Relaxed point defects in MgInSbTe (I212121)

Each is one defect in a periodic cell, named by the atoms that it adds and removes. Nearby atoms may have rearranged, and its site needn't be the most stable one. Unless it was free, the lattice is the bulk crystal's, which may come from another functional.

One Te vacancy (In16Mg16Sb16Te15), relaxed in r2SCAN+rVV10:
63
Lattice="0 13.1385 0 0 -19.7078 12.8594 13.0236 19.7078 0" pbc="T T T"
Te 1.628 6.573 0
Te 4.83 9.954 0.015
Te 4.948 16.534 0.048
Te 8.164 19.659 0.008
In 2.683 11.662 1.254
Mg 6.478 8.223 1.521
Mg 6.448 14.703 1.621
Mg 12.949 27.919 1.6
Mg 12.759 21.55 1.732
In 3.23 4.981 1.794
In 9.753 17.987 1.79
In 9.705 24.655 1.819
Sb 4.698 12.968 2.934
Sb 1.471 9.913 3.143
Sb 1.54 3.292 3.204
Sb 5 6.574 3.209
Sb 7.998 9.837 3.208
Sb 11.485 13.093 3.235
Sb 8.012 16.371 3.239
Sb 11.485 19.629 3.238
In 3.257 8.293 4.519
In 3.253 1.556 4.551
In 9.764 8.219 4.62
Mg 6.386 11.521 4.743
In 9.762 14.74 4.653
Mg 0.026 -1.674 4.934
Mg 0.015 4.925 4.894
Mg 6.5 4.91 4.873
Te 1.653 -6.464 6.388
Te 4.868 3.161 6.379
Te 8.14 6.62 6.43
Te 4.877 9.802 6.41
Te 11.402 9.802 6.449
Te 8.14 13.104 6.43
Te 1.603 0.105 6.471
Te 11.411 16.299 6.48
Mg 3.23 4.895 7.925
Mg 3.241 -1.645 7.965
Mg 9.78 4.91 7.986
Mg 9.894 11.521 8.116
In 6.518 1.601 8.206
In 6.516 8.219 8.239
In 0.003 -5.014 8.308
In 13.022 8.293 8.34
Sb 4.795 -6.648 9.621
Sb 4.794 -0.045 9.625
Sb 8.268 3.232 9.621
Sb 1.785 -9.795 9.716
Sb 1.716 -3.277 9.656
Sb 11.279 6.574 9.651
Sb 8.281 9.837 9.651
Sb 11.581 12.968 9.925
In 6.575 -1.623 11.04
In 0.026 -14.727 11.065
Mg 3.52 -4.727 11.127
In 6.527 4.848 11.069
Mg 9.832 1.564 11.238
Mg 3.331 -11.497 11.26
Mg 9.802 8.223 11.339
In 0.573 -8.046 11.605
Te 11.331 3.395 12.811
Te 11.449 9.954 12.845
Te 8.116 -6.618 12.851
